Relaxed surfaces of Mn6Co5Ge (Cmmm)

Miller indices refer to the conventional cell with roughly a = 4.1 Å, b = 12.3 Å, c = 5.8 Å. A slab's termination, or an adsorbate's site, needn't be the most stable one. Unless it was free, the lattice is the bulk crystal's, which may come from another functional.

A (010) slab (10 Co, 2 Ge and 12 Mn atoms, net moment 57.4 μB), relaxed in r2SCAN with the first 8 atoms held:
24
Lattice="4.0889 0 0 0 5.7933 0 0 0 24.5274" pbc="T T F"
Co 2.044 0 11.249
Mn 0 1.42 11.175
Co 2.044 2.897 11.249
Mn 0 4.374 11.175
Co 0 0 13.278
Mn 2.044 1.381 13.278
Ge 0 2.897 13.278
Mn 2.044 4.413 13.278
Co 2.044 0 7.132
Mn 0 1.392 7.127
Ge 2.044 2.897 7.145
Mn 0 4.401 7.127
Co 0 2.897 9.141
Co 0 0 9.156
Mn 2.044 1.409 9.248
Mn 2.044 4.384 9.248
Co 2.044 0 15.315
Co 2.044 2.897 15.297
Mn 0 1.415 15.399
Mn 0 4.379 15.399
Mn 2.044 1.453 17.28
Mn 2.044 4.34 17.28
Co 0 0 17.432
Co 0 2.897 17.408

A (001) slab (10 Co, 2 Ge and 12 Mn atoms, net moment 55.8 μB), relaxed in r2SCAN with the first 12 atoms held:
24
Lattice="4.0889 0 0 -2.0444 6.1383 0 0 0 24.3894" pbc="T T F"
Co 2.044 0 10.037
Co 0 2.03 10.037
Co 2.044 4.109 10.037
Mn 0 0 11.417
Mn 2.044 2.103 11.456
Mn 0 4.035 11.456
Ge 2.044 0 12.933
Co 0 2.029 12.933
Co 2.044 4.109 12.933
Mn 0 0 14.449
Mn 2.044 2.103 14.41
Mn 0 4.035 14.41
Ge 2.044 0 7.189
Co 0 1.936 7.177
Co 2.044 4.203 7.177
Mn 2.044 2.109 8.588
Mn 0 4.029 8.588
Mn 0 0 8.664
Co 2.044 0 15.827
Co 0 2.036 15.834
Co 2.044 4.103 15.834
Mn 0 0 17.247
Mn 2.044 2.046 17.237
Mn 0 4.093 17.237

A (100) slab (30 Co, 6 Ge and 36 Mn atoms, net moment 171.4 μB), relaxed in r2SCAN:
72
Lattice="5.7933 0 0 0 12.2766 0 0 0 24.5022" pbc="T T F"
Co 0 2.049 7.098
Co 2.897 2.042 7.092
Co 0 6.138 7.121
Ge 2.897 6.138 7.123
Co 0 10.228 7.098
Co 2.897 10.234 7.092
Mn 1.428 0 7.157
Mn 4.365 0 7.157
Mn 1.42 4.05 7.179
Mn 4.373 4.05 7.179
Mn 1.42 8.226 7.179
Mn 4.373 8.226 7.179
Co 0 0 9.179
Mn 1.428 2.087 9.154
Mn 4.365 2.087 9.154
Co 0 4.098 9.187
Co 2.897 4.116 9.18
Mn 1.375 6.138 9.201
Mn 4.419 6.138 9.201
Co 0 8.178 9.187
Co 2.897 8.161 9.18
Mn 1.428 10.19 9.154
Mn 4.365 10.19 9.154
Ge 2.897 0 9.272
Mn 1.374 0 11.241
Mn 4.419 0 11.241
Co 0 2.033 11.219
Co 2.897 2.026 11.218
Mn 1.423 4.036 11.237
Mn 4.37 4.036 11.237
Co 0 6.138 11.225
Ge 2.897 6.138 11.233
Mn 1.423 8.24 11.237
Mn 4.37 8.24 11.237
Co 0 10.244 11.219
Co 2.897 10.251 11.218
Co 0 0 13.277
Ge 2.897 0 13.269
Mn 1.423 2.102 13.265
Mn 4.37 2.102 13.265
Co 0 4.105 13.283
Co 2.897 4.112 13.285
Mn 1.374 6.138 13.261
Mn 4.419 6.138 13.261
Co 0 8.171 13.283
Co 2.897 8.164 13.285
Mn 1.423 10.175 13.265
Mn 4.37 10.175 13.265
Ge 2.897 6.138 15.23
Mn 1.375 0 15.302
Mn 4.419 0 15.302
Co 0 2.04 15.315
Co 2.897 2.023 15.322
Mn 1.428 4.051 15.348
Mn 4.365 4.051 15.348
Co 0 6.138 15.324
Mn 1.428 8.225 15.348
Mn 4.365 8.225 15.348
Co 0 10.237 15.315
Co 2.897 10.254 15.322
Mn 1.42 2.088 17.323
Mn 4.373 2.088 17.323
Mn 1.428 6.138 17.345
Mn 4.365 6.138 17.345
Mn 1.42 10.189 17.323
Mn 4.373 10.189 17.323
Co 0 0 17.381
Ge 2.897 0 17.379
Co 0 4.089 17.404
Co 2.897 4.096 17.41
Co 0 8.187 17.404
Co 2.897 8.181 17.41

A (132) slab (30 Co, 6 Ge and 36 Mn atoms, net moment 173.3 μB), relaxed in r2SCAN:
72
Lattice="8.6773 0 0 2.8972 8.187 0 0 0 24.6116" pbc="T T F"
Co 7.214 1.028 7.129
Co 4.349 1.061 7.147
Co 4.365 5.102 7.139
Co 7.233 5.118 7.118
Co 10.108 5.119 7.111
Ge 1.461 1.044 7.164
Mn 2.939 3.126 7.242
Mn 5.767 3.077 7.201
Mn 8.662 3.118 7.199
Mn 2.895 7.118 7.218
Mn 5.81 7.137 7.206
Mn 8.667 7.173 7.249
Mn 2.852 5.122 9.144
Mn 5.802 5.169 9.141
Mn 5.763 1.006 9.193
Co 1.436 3.061 9.22
Mn 8.711 5.157 9.207
Co 4.35 7.188 9.212
Co 7.223 7.168 9.214
Co 10.137 7.176 9.213
Mn 2.949 1.039 9.289
Mn 8.647 1.004 9.269
Co 4.355 3.093 9.257
Ge 7.23 3.098 9.334
Mn 2.896 7.22 11.224
Mn 8.645 7.155 11.223
Co 1.437 1.016 11.261
Co 4.354 1.029 11.282
Co 7.233 1.034 11.266
Mn 2.855 3.022 11.29
Mn 5.778 3.025 11.349
Mn 8.728 3.084 11.344
Ge 4.341 5.123 11.264
Co 7.222 5.106 11.264
Co 10.144 5.126 11.277
Mn 5.831 7.213 11.293
Mn 2.846 1.003 13.267
Mn 5.797 1.063 13.263
Mn 8.72 1.066 13.321
Co 4.342 3.054 13.345
Co 7.221 3.058 13.33
Mn 8.641 5.062 13.319
Co 4.327 7.148 13.335
Co 7.25 7.168 13.348
Ge 10.131 7.151 13.347
Co 1.46 3.071 13.351
Mn 2.898 5.055 13.387
Mn 5.827 5.12 13.388
Ge 4.345 0.99 15.277
Mn 8.625 3.049 15.323
Mn 2.928 3.083 15.343
Co 1.461 1.026 15.392
Co 7.22 0.994 15.354
Mn 5.811 3.082 15.418
Co 4.335 5.099 15.398
Co 7.249 5.107 15.397
Co 10.122 5.087 15.4
Mn 5.76 7.117 15.404
Mn 8.67 7.106 15.471
Mn 2.942 7.152 15.468
Mn 2.912 0.97 17.413
Mn 5.808 1.011 17.411
Mn 8.635 0.962 17.37
Ge 1.436 3.044 17.447
Mn 5.804 5.101 17.363
Mn 8.661 5.137 17.405
Mn 2.899 5.157 17.394
Co 7.226 3.027 17.465
Co 4.36 3.059 17.482
Co 4.364 7.156 17.5
Co 7.238 7.156 17.494
Co 10.107 7.173 17.472
